Relaxed structures from a DFT study of the Sc adatom on Al/Sc-terminated L12 Al3Sc(211)

They can include metastable forms and reference structures, such as a clean host or a free molecule. Learned potentials proposed many of the starting structures, and made any amorphous part.

A slab (Al72Sc25), relaxed in r2SCAN with the first 40 atoms held:
97
Lattice="11.5588 -7.0783 0 11.5588 7.0783 0 0 0 24" pbc="T T F"
Al 4.335 -2.36 6.5
Al 7.224 -2.36 6.5
Al 10.114 -2.36 6.5
Al 13.004 -2.36 6.5
Al 15.893 -2.359 6.5
Al 18.783 -2.359 6.5
Al 10.114 4.719 6.5
Al 13.004 4.719 6.5
Sc 8.669 -4.719 7.334
Al 11.559 -4.719 7.334
Sc 14.448 -4.719 7.334
Al 5.779 2.359 7.334
Sc 8.669 2.359 7.334
Al 11.559 2.359 7.334
Sc 14.448 2.359 7.334
Al 17.338 2.359 7.334
Al 1.445 0 8.168
Al 4.335 0 8.168
Al 7.224 0 8.168
Al 10.114 0 8.168
Al 13.004 0 8.168
Al 15.893 0 8.168
Al 18.783 0 8.168
Al 21.673 0 8.168
Sc 5.779 -2.36 9.002
Al 8.669 -2.36 9.002
Sc 11.559 -2.359 9.002
Al 14.448 -2.359 9.002
Sc 17.338 -2.359 9.002
Al 8.669 4.719 9.002
Sc 11.559 4.719 9.002
Al 14.448 4.719 9.002
Al 10.114 -4.719 9.837
Al 13.004 -4.719 9.837
Al 4.335 2.359 9.837
Al 7.224 2.359 9.837
Al 10.114 2.359 9.837
Al 13.004 2.359 9.837
Al 15.893 2.359 9.837
Al 18.783 2.359 9.837
Al 11.559 -7.069 10.654
Sc 2.894 0.003 10.741
Al 5.78 -0.006 10.652
Sc 8.664 0.005 10.725
Al 11.559 0.001 10.651
Sc 14.454 0.005 10.725
Al 17.337 -0.006 10.652
Sc 20.223 0.002 10.74
Al 4.351 -2.364 11.548
Al 10.104 -2.364 11.53
Al 13.014 -2.364 11.53
Al 18.766 -2.364 11.548
Al 10.123 4.723 11.545
Al 12.994 4.723 11.545
Al 7.225 -2.37 11.557
Al 15.893 -2.371 11.557
Sc 5.789 2.321 12.325
Sc 17.329 2.322 12.324
Sc 11.559 2.355 12.324
Al 8.653 -4.729 12.416
Sc 11.559 -4.729 12.373
Al 14.464 -4.729 12.418
Al 8.666 2.35 12.41
Al 14.452 2.351 12.41
Al 4.325 0.006 13.244
Al 7.255 0.003 13.248
Al 10.081 0.045 13.211
Al 13.037 0.045 13.211
Al 15.863 0.003 13.247
Al 18.793 0.006 13.243
Al 1.468 0.005 13.252
Al 21.649 0.003 13.25
Al 11.56 -2.274 13.913
Al 5.795 -2.452 14.119
Al 17.323 -2.452 14.119
Sc 8.715 -2.338 14.141
Sc 14.404 -2.336 14.143
Sc 8.655 4.734 14.075
Al 11.559 4.678 14.132
Sc 14.462 4.734 14.075
Al 9.985 -4.795 14.915
Al 13.129 -4.792 14.92
Al 4.365 2.332 14.973
Al 18.752 2.332 14.973
Al 7.219 2.357 14.988
Al 10.101 2.382 14.957
Al 13.017 2.383 14.957
Al 15.899 2.358 14.987
Sc 11.56 -0.009 15.636
Sc 11.558 -7.062 15.708
Sc 5.799 -0.086 15.691
Sc 17.318 -0.086 15.691
Al 2.925 0.105 15.689
Al 20.191 0.104 15.69
Al 8.698 0.179 15.708
Al 14.421 0.182 15.708
Sc 11.547 -3.161 16.491

A slab (Al72Sc25), relaxed in r2SCAN with the first 40 atoms held:
97
Lattice="11.5588 -7.0783 0 11.5588 7.0783 0 0 0 24" pbc="T T F"
Al 4.335 -2.36 6.5
Al 7.224 -2.36 6.5
Al 10.114 -2.36 6.5
Al 13.004 -2.36 6.5
Al 15.893 -2.359 6.5
Al 18.783 -2.359 6.5
Al 10.114 4.719 6.5
Al 13.004 4.719 6.5
Sc 8.669 -4.719 7.334
Al 11.559 -4.719 7.334
Sc 14.448 -4.719 7.334
Al 5.779 2.359 7.334
Sc 8.669 2.359 7.334
Al 11.559 2.359 7.334
Sc 14.448 2.359 7.334
Al 17.338 2.359 7.334
Al 1.445 0 8.168
Al 4.335 0 8.168
Al 7.224 0 8.168
Al 10.114 0 8.168
Al 13.004 0 8.168
Al 15.893 0 8.168
Al 18.783 0 8.168
Al 21.673 0 8.168
Sc 5.779 -2.36 9.002
Al 8.669 -2.36 9.002
Sc 11.559 -2.359 9.002
Al 14.448 -2.359 9.002
Sc 17.338 -2.359 9.002
Al 8.669 4.719 9.002
Sc 11.559 4.719 9.002
Al 14.448 4.719 9.002
Al 10.114 -4.719 9.837
Al 13.004 -4.719 9.837
Al 4.335 2.359 9.837
Al 7.224 2.359 9.837
Al 10.114 2.359 9.837
Al 13.004 2.359 9.837
Al 15.893 2.359 9.837
Al 18.783 2.359 9.837
Al 11.553 -0.003 10.647
Al 17.337 0.002 10.645
Al 0.008 -0.001 10.652
Al 5.779 0.008 10.672
Sc 8.666 -0.003 10.738
Sc 14.441 0.005 10.73
Sc 20.232 0.004 10.732
Sc 2.898 0.018 10.762
Al 7.217 -2.368 11.547
Al 10.121 -2.373 11.55
Al 12.989 -2.374 11.535
Al 15.877 -2.372 11.51
Al 18.783 -2.367 11.516
Al 10.128 4.712 11.531
Al 13.002 4.721 11.546
Al 4.345 -2.35 11.551
Sc 11.559 -4.763 12.342
Sc 11.558 2.334 12.316
Sc 17.343 2.342 12.317
Al 8.672 -4.742 12.427
Al 8.68 2.323 12.418
Sc 5.799 2.353 12.377
Al 14.444 2.359 12.41
Al 14.472 -4.732 12.534
Al 7.243 -0.009 13.248
Al 10.113 -0.012 13.233
Al 13.006 0.042 13.219
Al 18.8 0.022 13.225
Al 21.658 -0.003 13.247
Al 15.874 0.053 13.213
Al 1.476 0.017 13.26
Al 4.34 0.051 13.322
Al 17.309 -2.295 13.892
Sc 8.681 4.71 14.024
Al 5.766 -2.451 14.112
Sc 8.659 -2.36 14.093
Al 11.535 -2.434 14.074
Sc 14.411 -2.256 14.053
Al 11.565 4.638 14.104
Sc 14.442 4.743 14.081
Al 10.12 -4.747 15.001
Al 13.029 -4.687 14.982
Al 7.358 2.259 15.018
Al 10.146 2.317 14.956
Al 18.781 2.324 15.003
Al 12.993 2.37 14.971
Al 15.899 2.372 14.974
Sc 4.462 2.637 15.48
Sc 11.598 -0.098 15.684
Sc 17.276 -0.095 15.697
Al 8.754 0.086 15.676
Al 20.187 0.072 15.691
Al 2.938 0.16 15.684
Al 14.427 0.208 15.669
Sc 11.576 6.998 15.692
Sc 5.864 -0.17 15.757
Al 18.411 -2.607 16.341

A slab (Al72Sc25), relaxed in r2SCAN with the first 40 atoms held:
97
Lattice="11.5588 -7.0783 0 11.5588 7.0783 0 0 0 24" pbc="T T F"
Al 4.335 -2.36 6.5
Al 7.224 -2.36 6.5
Al 10.114 -2.36 6.5
Al 13.004 -2.36 6.5
Al 15.893 -2.359 6.5
Al 18.783 -2.359 6.5
Al 10.114 4.719 6.5
Al 13.004 4.719 6.5
Sc 8.669 -4.719 7.334
Al 11.559 -4.719 7.334
Sc 14.448 -4.719 7.334
Al 5.779 2.359 7.334
Sc 8.669 2.359 7.334
Al 11.559 2.359 7.334
Sc 14.448 2.359 7.334
Al 17.338 2.359 7.334
Al 1.445 0 8.168
Al 4.335 0 8.168
Al 7.224 0 8.168
Al 10.114 0 8.168
Al 13.004 0 8.168
Al 15.893 0 8.168
Al 18.783 0 8.168
Al 21.673 0 8.168
Sc 5.779 -2.36 9.002
Al 8.669 -2.36 9.002
Sc 11.559 -2.359 9.002
Al 14.448 -2.359 9.002
Sc 17.338 -2.359 9.002
Al 8.669 4.719 9.002
Sc 11.559 4.719 9.002
Al 14.448 4.719 9.002
Al 10.114 -4.719 9.837
Al 13.004 -4.719 9.837
Al 4.335 2.359 9.837
Al 7.224 2.359 9.837
Al 10.114 2.359 9.837
Al 13.004 2.359 9.837
Al 15.893 2.359 9.837
Al 18.783 2.359 9.837
Al 11.554 0.003 10.645
Al 17.344 0.008 10.64
Al 0.003 0.003 10.655
Al 5.777 0.003 10.666
Sc 8.668 0.002 10.741
Sc 14.445 0.002 10.732
Sc 20.234 0.006 10.734
Sc 2.892 0.006 10.759
Al 7.216 -2.364 11.541
Al 10.112 -2.373 11.538
Al 12.98 -2.373 11.509
Al 15.913 -2.366 11.482
Al 18.793 -2.367 11.532
Al 10.119 4.712 11.548
Al 4.342 -2.357 11.56
Al 12.989 4.715 11.557
Sc 11.551 2.334 12.323
Sc 17.343 2.342 12.328
Al 8.675 -4.73 12.414
Sc 11.568 -4.738 12.355
Sc 5.778 2.346 12.356
Al 8.667 2.341 12.432
Al 14.443 2.348 12.429
Al 14.464 -4.767 12.513
Al 1.449 -0.012 13.242
Al 10.107 0.005 13.248
Al 13.001 0.038 13.217
Al 15.891 0.046 13.207
Al 18.812 0.023 13.233
Al 21.659 0.014 13.247
Al 4.332 0.032 13.308
Al 7.236 0.01 13.251
Sc 14.465 -2.296 13.899
Al 17.351 -2.357 13.97
Al 5.767 -2.445 14.113
Al 11.542 -2.406 14.092
Sc 8.657 -2.342 14.078
Al 11.546 4.628 14.128
Sc 14.432 4.725 14.101
Sc 8.67 4.753 14.096
Al 10.128 -4.724 14.977
Al 13.012 -4.714 14.989
Al 7.25 2.295 14.977
Al 10.094 2.344 14.969
Al 13.002 2.339 15.001
Al 15.883 2.344 15.009
Al 18.771 2.348 14.985
Sc 4.36 2.634 15.447
Al 14.427 0.093 15.649
Sc 5.833 -0.148 15.75
Sc 11.546 -0.08 15.734
Sc 17.336 -0.095 15.662
Al 2.918 0.15 15.659
Al 8.696 0.128 15.665
Al 20.226 0.173 15.7
Sc 11.556 6.992 15.703
Al 13.163 -2.34 16.393

A slab (Al72Sc25), relaxed in r2SCAN with the first 40 atoms held:
97
Lattice="11.5588 -7.0783 0 11.5588 7.0783 0 0 0 24" pbc="T T F"
Al 4.335 -2.36 6.5
Al 7.224 -2.36 6.5
Al 10.114 -2.36 6.5
Al 13.004 -2.36 6.5
Al 15.893 -2.359 6.5
Al 18.783 -2.359 6.5
Al 10.114 4.719 6.5
Al 13.004 4.719 6.5
Sc 8.669 -4.719 7.334
Al 11.559 -4.719 7.334
Sc 14.448 -4.719 7.334
Al 5.779 2.359 7.334
Sc 8.669 2.359 7.334
Al 11.559 2.359 7.334
Sc 14.448 2.359 7.334
Al 17.338 2.359 7.334
Al 1.445 0 8.168
Al 4.335 0 8.168
Al 7.224 0 8.168
Al 10.114 0 8.168
Al 13.004 0 8.168
Al 15.893 0 8.168
Al 18.783 0 8.168
Al 21.673 0 8.168
Sc 5.779 -2.36 9.002
Al 8.669 -2.36 9.002
Sc 11.559 -2.359 9.002
Al 14.448 -2.359 9.002
Sc 17.338 -2.359 9.002
Al 8.669 4.719 9.002
Sc 11.559 4.719 9.002
Al 14.448 4.719 9.002
Al 10.114 -4.719 9.837
Al 13.004 -4.719 9.837
Al 4.335 2.359 9.837
Al 7.224 2.359 9.837
Al 10.114 2.359 9.837
Al 13.004 2.359 9.837
Al 15.893 2.359 9.837
Al 18.783 2.359 9.837
Al 11.554 0.008 10.645
Al 11.56 -7.076 10.65
Sc 2.893 -0.006 10.739
Al 5.78 0.003 10.653
Sc 8.667 0.006 10.744
Sc 14.446 0.002 10.741
Al 17.34 0.005 10.65
Sc 20.232 0.009 10.733
Al 10.109 -2.359 11.549
Al 12.974 -2.358 11.52
Al 15.915 -2.365 11.496
Al 18.784 -2.365 11.54
Al 10.121 4.718 11.546
Al 4.349 -2.361 11.565
Al 7.215 -2.359 11.556
Al 12.996 4.711 11.553
Sc 11.551 -4.729 12.325
Sc 5.768 2.342 12.342
Sc 11.555 2.338 12.327
Sc 17.337 2.337 12.341
Al 14.446 -4.755 12.38
Al 8.667 -4.718 12.421
Al 8.662 2.353 12.428
Al 14.449 2.35 12.43
Al 1.456 0.001 13.23
Al 10.101 0.019 13.249
Al 13.014 0.026 13.234
Al 15.885 0.025 13.232
Al 18.816 0.033 13.24
Al 21.658 0.022 13.241
Al 4.309 0.022 13.253
Al 7.233 0.026 13.253
Sc 14.477 -2.357 13.927
Al 17.359 -2.415 14.065
Sc 8.678 -2.317 14.105
Al 11.559 4.649 14.125
Sc 14.452 4.747 14.111
Sc 8.672 4.767 14.088
Al 5.784 -2.43 14.15
Al 11.589 -2.433 14.201
Al 13.009 -4.766 14.854
Al 10.122 -4.714 14.976
Al 15.883 2.335 15.01
Al 7.209 2.389 14.978
Al 10.103 2.382 14.962
Al 13.017 2.357 14.977
Al 18.781 2.363 14.989
Al 4.314 2.454 15.055
Sc 17.348 -0.083 15.673
Sc 5.768 -0.022 15.696
Sc 11.529 -0.027 15.705
Al 14.409 0.093 15.707
Al 2.899 0.183 15.691
Al 8.645 0.204 15.691
Al 20.236 0.183 15.7
Sc 11.564 7.021 15.693
Sc 13.535 -2.602 16.589

A slab (Al72Sc25), relaxed in r2SCAN with the first 40 atoms held:
97
Lattice="11.5588 -7.0783 0 11.5588 7.0783 0 0 0 24" pbc="T T F"
Al 4.335 -2.36 6.5
Al 7.224 -2.36 6.5
Al 10.114 -2.36 6.5
Al 13.004 -2.36 6.5
Al 15.893 -2.359 6.5
Al 18.783 -2.359 6.5
Al 10.114 4.719 6.5
Al 13.004 4.719 6.5
Sc 8.669 -4.719 7.334
Al 11.559 -4.719 7.334
Sc 14.448 -4.719 7.334
Al 5.779 2.359 7.334
Sc 8.669 2.359 7.334
Al 11.559 2.359 7.334
Sc 14.448 2.359 7.334
Al 17.338 2.359 7.334
Al 1.445 0 8.168
Al 4.335 0 8.168
Al 7.224 0 8.168
Al 10.114 0 8.168
Al 13.004 0 8.168
Al 15.893 0 8.168
Al 18.783 0 8.168
Al 21.673 0 8.168
Sc 5.779 -2.36 9.002
Al 8.669 -2.36 9.002
Sc 11.559 -2.359 9.002
Al 14.448 -2.359 9.002
Sc 17.338 -2.359 9.002
Al 8.669 4.719 9.002
Sc 11.559 4.719 9.002
Al 14.448 4.719 9.002
Al 10.114 -4.719 9.837
Al 13.004 -4.719 9.837
Al 4.335 2.359 9.837
Al 7.224 2.359 9.837
Al 10.114 2.359 9.837
Al 13.004 2.359 9.837
Al 15.893 2.359 9.837
Al 18.783 2.359 9.837
Al 17.337 0 10.648
Al 11.558 -7.07 10.66
Al 5.78 0 10.652
Sc 8.672 0.007 10.729
Al 11.56 -0.001 10.65
Sc 14.449 -0.003 10.732
Sc 20.225 0.009 10.732
Sc 2.889 0.008 10.765
Al 4.351 -2.353 11.545
Al 7.22 -2.363 11.54
Al 10.113 -2.365 11.539
Al 12.993 -2.368 11.538
Al 15.91 -2.37 11.526
Al 18.779 -2.363 11.543
Al 10.121 4.72 11.539
Al 12.987 4.727 11.547
Sc 5.78 2.329 12.323
Sc 11.572 2.343 12.333
Sc 17.322 2.34 12.34
Al 14.453 -4.757 12.433
Al 8.654 -4.712 12.415
Sc 11.567 -4.734 12.362
Al 14.447 2.323 12.407
Al 8.682 2.364 12.41
Al 7.251 0.03 13.211
Al 10.11 0.03 13.229
Al 13.022 0.006 13.234
Al 15.875 -0.001 13.234
Al 18.794 0.03 13.233
Al 21.649 0.036 13.222
Al 1.487 0.011 13.329
Al 4.308 0.004 13.32
Al 11.537 -2.383 14.047
Sc 14.479 -2.385 14.024
Sc 14.45 4.684 14.012
Al 5.756 -2.427 14.144
Al 17.362 -2.442 14.096
Sc 8.648 -2.294 14.091
Sc 8.692 4.782 14.076
Al 11.579 4.661 14.153
Al 10.06 -4.691 14.935
Al 7.275 2.398 14.923
Al 4.412 2.312 14.988
Al 13.032 2.344 15.003
Al 15.867 2.336 15.01
Al 10.137 2.407 14.967
Al 18.749 2.386 14.984
Al 13.004 -4.739 15.052
Sc 17.325 -0.082 15.68
Sc 5.926 -0.034 15.686
Sc 11.524 -0.033 15.718
Sc 22.981 -0.013 15.697
Al 14.416 0.07 15.671
Al 8.703 0.23 15.654
Al 20.162 0.203 15.669
Sc 2.912 0.051 16.041
Al 12.819 -2.403 16.433

A slab (Al72Sc25), relaxed in r2SCAN with the first 40 atoms held:
97
Lattice="11.5588 -7.0783 0 11.5588 7.0783 0 0 0 24" pbc="T T F"
Al 4.335 -2.36 6.5
Al 7.224 -2.36 6.5
Al 10.114 -2.36 6.5
Al 13.004 -2.36 6.5
Al 15.893 -2.359 6.5
Al 18.783 -2.359 6.5
Al 10.114 4.719 6.5
Al 13.004 4.719 6.5
Sc 8.669 -4.719 7.334
Al 11.559 -4.719 7.334
Sc 14.448 -4.719 7.334
Al 5.779 2.359 7.334
Sc 8.669 2.359 7.334
Al 11.559 2.359 7.334
Sc 14.448 2.359 7.334
Al 17.338 2.359 7.334
Al 1.445 0 8.168
Al 4.335 0 8.168
Al 7.224 0 8.168
Al 10.114 0 8.168
Al 13.004 0 8.168
Al 15.893 0 8.168
Al 18.783 0 8.168
Al 21.673 0 8.168
Sc 5.779 -2.36 9.002
Al 8.669 -2.36 9.002
Sc 11.559 -2.359 9.002
Al 14.448 -2.359 9.002
Sc 17.338 -2.359 9.002
Al 8.669 4.719 9.002
Sc 11.559 4.719 9.002
Al 14.448 4.719 9.002
Al 10.114 -4.719 9.837
Al 13.004 -4.719 9.837
Al 4.335 2.359 9.837
Al 7.224 2.359 9.837
Al 10.114 2.359 9.837
Al 13.004 2.359 9.837
Al 15.893 2.359 9.837
Al 18.783 2.359 9.837
Al 11.549 -7.061 10.658
Al 5.789 0.01 10.653
Sc 8.683 -0.002 10.736
Al 11.563 -0.005 10.654
Sc 14.447 0.015 10.732
Al 17.337 -0.001 10.653
Sc 20.22 0.005 10.725
Sc 2.889 -0.011 10.754
Al 7.204 -2.352 11.548
Al 10.114 -2.38 11.536
Al 12.999 -2.365 11.522
Al 15.901 -2.37 11.487
Al 18.806 -2.384 11.504
Al 10.133 4.721 11.534
Al 4.345 -2.373 11.558
Al 12.991 4.701 11.552
Al 14.447 -4.69 12.26
Sc 11.566 2.33 12.324
Sc 17.322 2.339 12.333
Al 8.651 -4.704 12.376
Sc 5.747 2.331 12.435
Al 8.685 2.362 12.384
Al 14.442 2.354 12.436
Sc 11.591 -4.735 12.477
Al 1.338 -0.113 13.19
Al 4.42 -0.101 13.195
Al 7.27 0.019 13.231
Al 13.032 0.016 13.239
Al 15.87 0.013 13.217
Al 21.612 0.026 13.22
Al 18.805 0.053 13.24
Al 10.101 0.032 13.257
Al 17.401 -2.26 13.853
Sc 14.53 -2.445 14.003
Al 11.575 -2.271 13.964
Sc 8.647 -2.332 14.072
Al 11.56 4.655 14.141
Sc 8.703 4.757 14.051
Sc 14.442 4.756 14.1
Al 5.773 -2.401 14.163
Al 9.788 -4.8 14.927
Al 7.468 2.349 14.924
Sc 2.857 1.464 14.969
Al 18.681 2.342 15
Al 10.166 2.368 14.985
Al 12.999 2.37 15.026
Al 15.873 2.363 15.038
Al 14.421 0.129 15.644
Sc 5.823 0.156 15.65
Al 5.057 3.051 15.573
Al 12.141 -4.179 15.741
Sc 11.532 -0.064 15.745
Sc 17.286 -0.143 15.681
Al 8.683 0.12 15.689
Al 20.121 0.081 15.714
Sc 23.008 0.057 15.654
Al 13.386 -2.112 16.591

A slab (Al72Sc25), relaxed in r2SCAN with the first 40 atoms held:
97
Lattice="11.5588 -7.0783 0 11.5588 7.0783 0 0 0 24" pbc="T T F"
Al 4.335 -2.36 6.5
Al 7.224 -2.36 6.5
Al 10.114 -2.36 6.5
Al 13.004 -2.36 6.5
Al 15.893 -2.359 6.5
Al 18.783 -2.359 6.5
Al 10.114 4.719 6.5
Al 13.004 4.719 6.5
Sc 8.669 -4.719 7.334
Al 11.559 -4.719 7.334
Sc 14.448 -4.719 7.334
Al 5.779 2.359 7.334
Sc 8.669 2.359 7.334
Al 11.559 2.359 7.334
Sc 14.448 2.359 7.334
Al 17.338 2.359 7.334
Al 1.445 0 8.168
Al 4.335 0 8.168
Al 7.224 0 8.168
Al 10.114 0 8.168
Al 13.004 0 8.168
Al 15.893 0 8.168
Al 18.783 0 8.168
Al 21.673 0 8.168
Sc 5.779 -2.36 9.002
Al 8.669 -2.36 9.002
Sc 11.559 -2.359 9.002
Al 14.448 -2.359 9.002
Sc 17.338 -2.359 9.002
Al 8.669 4.719 9.002
Sc 11.559 4.719 9.002
Al 14.448 4.719 9.002
Al 10.114 -4.719 9.837
Al 13.004 -4.719 9.837
Al 4.335 2.359 9.837
Al 7.224 2.359 9.837
Al 10.114 2.359 9.837
Al 13.004 2.359 9.837
Al 15.893 2.359 9.837
Al 18.783 2.359 9.837
Al 11.557 -7.064 10.67
Al 5.782 -0.004 10.659
Sc 8.671 0.009 10.721
Al 11.562 -0.007 10.665
Sc 14.455 0 10.719
Al 17.335 -0.009 10.654
Sc 20.219 0.004 10.739
Sc 2.894 0.01 10.761
Al 4.355 -2.351 11.528
Al 7.226 -2.368 11.546
Al 10.088 -2.374 11.505
Al 13.033 -2.378 11.514
Al 10.118 4.723 11.541
Al 12.987 4.734 11.53
Al 15.896 -2.376 11.567
Al 18.766 -2.366 11.55
Sc 5.788 2.314 12.334
Sc 17.312 2.331 12.323
Sc 11.573 2.368 12.331
Al 8.634 -4.717 12.411
Sc 11.56 -4.73 12.411
Al 14.465 -4.739 12.444
Al 14.449 2.323 12.382
Al 8.682 2.362 12.406
Al 7.27 0.014 13.217
Al 13.041 0.032 13.225
Al 15.86 -0.016 13.238
Al 18.775 0.008 13.245
Al 21.636 0.013 13.241
Al 10.101 0.057 13.223
Al 1.484 -0.012 13.333
Al 4.301 0.002 13.338
Al 11.552 -2.238 13.783
Sc 14.452 4.663 13.966
Al 17.326 -2.472 14.125
Al 5.764 -2.441 14.129
Sc 8.693 -2.313 14.136
Sc 8.68 4.745 14.077
Sc 14.401 -2.364 14.175
Al 11.583 4.679 14.183
Al 9.889 -4.782 14.923
Al 7.286 2.363 14.937
Al 13.175 -4.879 14.981
Al 4.407 2.256 15.023
Al 13.01 2.347 14.989
Al 15.872 2.34 14.974
Al 18.704 2.342 14.966
Al 10.162 2.376 14.988
Sc 5.965 -0.076 15.693
Sc 11.585 -0.14 15.688
Sc 17.284 -0.105 15.694
Sc 22.973 0.049 15.729
Al 20.12 0.117 15.682
Al 8.752 0.206 15.685
Al 14.442 0.168 15.694
Sc 2.935 -0.096 16.039
Al 11.537 -3.181 16.183

A slab (Al72Sc25), relaxed in r2SCAN with the first 40 atoms held:
97
Lattice="11.5588 -7.0783 0 11.5588 7.0783 0 0 0 24" pbc="T T F"
Al 4.335 -2.36 6.5
Al 7.224 -2.36 6.5
Al 10.114 -2.36 6.5
Al 13.004 -2.36 6.5
Al 15.893 -2.359 6.5
Al 18.783 -2.359 6.5
Al 10.114 4.719 6.5
Al 13.004 4.719 6.5
Sc 8.669 -4.719 7.334
Al 11.559 -4.719 7.334
Sc 14.448 -4.719 7.334
Al 5.779 2.359 7.334
Sc 8.669 2.359 7.334
Al 11.559 2.359 7.334
Sc 14.448 2.359 7.334
Al 17.338 2.359 7.334
Al 1.445 0 8.168
Al 4.335 0 8.168
Al 7.224 0 8.168
Al 10.114 0 8.168
Al 13.004 0 8.168
Al 15.893 0 8.168
Al 18.783 0 8.168
Al 21.673 0 8.168
Sc 5.779 -2.36 9.002
Al 8.669 -2.36 9.002
Sc 11.559 -2.359 9.002
Al 14.448 -2.359 9.002
Sc 17.338 -2.359 9.002
Al 8.669 4.719 9.002
Sc 11.559 4.719 9.002
Al 14.448 4.719 9.002
Al 10.114 -4.719 9.837
Al 13.004 -4.719 9.837
Al 4.335 2.359 9.837
Al 7.224 2.359 9.837
Al 10.114 2.359 9.837
Al 13.004 2.359 9.837
Al 15.893 2.359 9.837
Al 18.783 2.359 9.837
Al 17.341 0.007 10.644
Al 0.001 0.002 10.663
Al 5.776 -0.003 10.67
Sc 8.667 0.009 10.738
Al 11.557 0.007 10.658
Sc 14.453 0.005 10.728
Sc 20.225 0.005 10.741
Sc 2.889 0.001 10.767
Al 10.086 -2.369 11.522
Al 13.006 -2.372 11.47
Al 15.922 -2.365 11.497
Al 18.783 -2.37 11.542
Al 10.123 4.721 11.549
Al 4.35 -2.35 11.556
Al 7.218 -2.356 11.566
Al 12.993 4.721 11.555
Sc 17.319 2.344 12.332
Sc 11.564 2.36 12.34
Al 8.641 -4.709 12.413
Sc 11.558 -4.746 12.354
Al 14.46 -4.746 12.375
Sc 5.774 2.335 12.355
Al 14.447 2.343 12.412
Al 8.677 2.361 12.422
Al 7.248 0.025 13.243
Al 13.023 0.043 13.225
Al 15.882 0.025 13.221
Al 18.794 0.026 13.247
Al 21.646 0.003 13.229
Al 1.46 0.004 13.301
Al 4.306 0.02 13.3
Al 10.093 0.052 13.251
Al 11.589 -2.303 13.844
Sc 14.465 -2.352 13.9
Al 17.351 -2.421 14.078
Sc 14.451 4.71 14.062
Sc 8.681 4.752 14.087
Al 5.771 -2.407 14.159
Sc 8.698 -2.31 14.15
Al 11.576 4.686 14.189
Al 9.925 -4.782 14.903
Al 13.128 -4.742 14.9
Al 13.01 2.326 15.014
Al 15.866 2.338 14.999
Al 7.261 2.379 14.953
Al 10.15 2.361 15.003
Al 18.718 2.352 14.977
Al 4.378 2.46 15.055
Sc 11.473 -7.012 15.678
Sc 11.567 -0.174 15.719
Sc 17.313 -0.095 15.684
Sc 5.826 0.009 15.678
Al 14.45 0.079 15.689
Al 20.17 0.127 15.7
Al 8.678 0.198 15.72
Al 11.404 -3.164 16.332
Sc 14.202 -2.711 16.721
